Relaxed structures from a DFT study of a free-standing (001) film of 12 cation layers cut from polar orthorhombic (Pca21) Hf0.5Zr0.5O2; polar axis c, Hf and Zr in alternate planes, bare, faces named by its polarization as cut

They can include metastable forms, forms that only their symmetry keeps from distorting, and reference structures, such as a clean host or a free molecule. Many lattices were held, and may come from another functional. Learned potentials proposed many of the starting structures, and made any amorphous part.

A film (12 Hf, 48 O and 12 Zr atoms), relaxed in r2SCAN+rVV10:
72
Lattice="5.0381 0 0 -0.0016 5.2489 0 0 0 45.1" pbc="T T F"
O 2.383 3.114 7.008
O 4.875 0.495 7.128
Hf 1.177 4.378 7.919
Zr 3.665 1.807 7.969
O 2.197 0.658 8.833
O 4.793 3.272 8.758
O 2.061 3.525 9.681
O 4.533 0.973 9.905
Hf 3 5.073 10.624
Zr 0.613 2.465 10.73
O 4.294 3.766 11.418
O 2.168 1.341 11.742
O 1.856 4.044 12.219
O 4.839 1.565 12.603
Zr 3.315 2.868 13.152
Hf 1.051 0.252 13.493
O 4.546 4.235 14.002
O 2.582 1.34 14.456
O 2.172 3.941 14.822
O 0.211 1.059 15.298
Hf 3.671 5.056 15.78
Zr 1.448 2.431 16.146
O 4.916 3.697 16.623
O 2.985 1.313 17.123
O 2.562 4.017 17.456
O 0.614 1.612 17.933
Zr 4.094 2.888 18.436
Hf 1.873 0.273 18.792
O 0.337 4.229 19.314
O 3.337 1.384 19.773
O 2.999 3.978 20.084
O 0.888 1.217 20.491
Hf 4.523 5.074 21.081
Zr 2.164 2.474 21.41
O 1.015 4.111 22.008
O 3.487 1.128 22.389
O 3.491 3.773 22.689
O 1.018 1.468 23.106
Hf 2.199 5.107 23.678
Zr 4.536 2.466 24.011
O 0.906 3.867 24.588
O 2.984 1.358 25.011
O 3.344 4.075 25.312
O 0.288 1.671 25.838
Zr 1.853 2.958 26.305
Hf 4.061 0.305 26.679
O 0.626 4.35 27.131
O 2.532 1.421 27.658
O 2.988 4.011 27.949
O 4.866 1.061 28.533
Hf 1.463 5.126 28.93
Zr 3.66 2.498 29.323
O 0.264 3.684 29.705
O 2.111 1.375 30.3
O 2.586 4.097 30.595
O 4.425 1.792 31.201
Zr 1.035 2.971 31.574
Hf 3.228 0.345 31.964
O 4.887 4.433 32.338
O 1.716 1.47 32.921
O 2.174 4.052 33.267
O 4.046 1.075 33.812
Hf 0.624 5.142 34.22
Zr 2.855 2.523 34.584
O 4.49 3.704 35.003
O 1.398 1.339 35.505
O 1.745 4.071 36.024
O 3.757 1.695 36.418
Zr 0.184 2.955 36.968
Hf 2.514 0.388 37.152
O 4.048 4.371 37.755
O 1.315 1.659 38.092

A film (12 Hf, 48 O and 12 Zr atoms), relaxed in r2SCAN+rVV10:
72
Lattice="5.0381 0 0 -0.0016 5.2489 0 0 0 44" pbc="T T F"
O 0.409 0.576 7.014
O 4.66 3.192 7.001
Zr 4.106 4.801 7.991
Hf 0.916 2.177 8.088
O 2.555 0.876 8.85
O 2.438 3.473 8.843
O 4.994 1.006 9.498
O 5.028 3.614 9.491
Hf 3.521 2.266 10.303
Zr 1.479 4.888 10.304
O 2.085 1.369 11.375
O 2.934 3.986 11.352
O 4.593 2.202 12.075
O 0.426 4.831 12.097
Hf 1.027 1.314 13.143
Zr 3.965 3.94 13.14
O 2.458 2.592 14.031
O 2.525 5.238 14.036
O 4.983 0.094 14.556
O 0.002 2.698 14.551
Hf 3.552 1.37 15.443
Zr 1.438 3.994 15.449
O 2.086 0.481 16.518
O 2.939 3.102 16.488
O 4.603 1.315 17.208
O 0.419 3.943 17.236
Hf 1.035 0.427 18.281
Zr 3.953 3.051 18.276
O 2.46 1.704 19.171
O 2.521 4.349 19.176
O 0.003 1.808 19.686
O 4.978 4.453 19.693
Hf 3.554 0.481 20.582
Zr 1.433 3.106 20.588
O 2.939 2.217 21.625
O 2.082 4.845 21.655
O 4.601 0.429 22.347
O 0.419 3.057 22.376
Zr 3.951 2.168 23.413
Hf 1.033 4.793 23.419
O 2.459 0.82 24.309
O 2.519 3.465 24.315
O 0.002 0.926 24.824
O 4.976 3.572 24.831
Zr 1.432 2.224 25.726
Hf 3.551 4.849 25.721
O 2.935 1.334 26.765
O 2.082 3.962 26.795
O 0.415 2.182 27.513
O 4.601 4.802 27.485
Zr 3.953 1.291 28.552
Hf 1.029 3.915 28.558
O 2.458 5.19 29.445
O 2.517 2.587 29.45
O 0.003 0.05 29.964
O 4.972 2.696 29.971
Zr 1.441 1.347 30.861
Hf 3.541 3.974 30.858
O 2.941 0.459 31.903
O 2.071 3.087 31.927
O 0.407 1.31 32.647
O 4.599 3.927 32.626
Zr 3.993 0.408 33.697
Hf 0.997 3.03 33.697
O 2.503 1.681 34.511
O 2.468 4.289 34.503
O 4.951 1.824 35.157
O 0.029 4.423 35.151
Hf 3.429 3.122 35.913
Zr 1.582 0.497 36.011
O 2.132 2.11 36.999
O 2.925 4.725 36.985

A film (12 Hf, 48 O and 12 Zr atoms), relaxed in r2SCAN+rVV10:
72
Lattice="5.0381 0 0 -0.0016 5.2489 0 0 0 45" pbc="T T F"
O 2.48 3.04 7.023
O 4.976 0.414 7.131
Hf 1.276 4.305 7.933
Zr 3.766 1.726 7.974
O 2.296 0.586 8.846
O 4.893 3.192 8.768
O 2.161 3.456 9.699
O 4.633 0.89 9.895
Hf 3.107 4.997 10.64
Zr 0.709 2.38 10.728
O 4.414 3.7 11.442
O 2.251 1.258 11.743
O 1.977 3.962 12.244
O 4.907 1.454 12.569
Zr 3.431 2.791 13.172
Hf 1.139 0.179 13.488
O 4.672 4.132 14.052
O 2.652 1.271 14.454
O 2.285 3.883 14.847
O 0.252 1.057 15.236
Hf 3.767 5.009 15.804
Zr 1.516 2.371 16.135
O 0.028 3.717 16.699
O 2.999 1.257 17.118
O 2.689 3.963 17.472
O 0.556 1.43 17.834
Zr 4.214 2.854 18.463
Hf 1.866 0.212 18.773
O 0.694 3.837 19.403
O 3.168 1.535 19.754
O 3.153 4.184 20.082
O 0.718 1.174 20.409
Zr 1.812 2.853 21.07
Hf 4.204 0.258 21.359
O 0.495 4.07 22.056
O 2.758 1.398 22.351
O 2.954 4 22.667
O 0.165 1.283 23
Hf 1.524 5.119 23.679
Zr 3.876 2.537 23.95
O 4.995 4.225 24.637
O 2.528 1.205 24.949
O 2.562 3.838 25.264
O 4.93 1.657 25.651
Hf 3.907 5.145 26.266
Zr 1.477 2.538 26.567
O 0.49 4.322 27.18
O 2.842 1.229 27.554
O 2.906 3.888 27.866
O 0.398 1.588 28.255
Hf 1.578 5.199 28.853
Zr 3.893 2.55 29.178
O 0.262 3.965 29.762
O 2.368 1.446 30.172
O 2.7 4.152 30.508
O 4.73 1.717 30.965
Zr 1.204 3.041 31.486
Hf 3.442 0.4 31.837
O 4.999 4.386 32.351
O 1.947 1.526 32.786
O 2.342 4.127 33.183
O 4.31 1.224 33.632
Hf 0.814 5.211 34.14
Zr 3.081 2.598 34.465
O 4.633 3.852 34.983
O 1.633 1.424 35.378
O 1.92 4.152 35.94
O 4.003 1.732 36.282
Zr 0.377 3.036 36.89
Hf 2.735 0.455 37.042
O 4.225 4.42 37.704
O 1.533 1.721 37.977
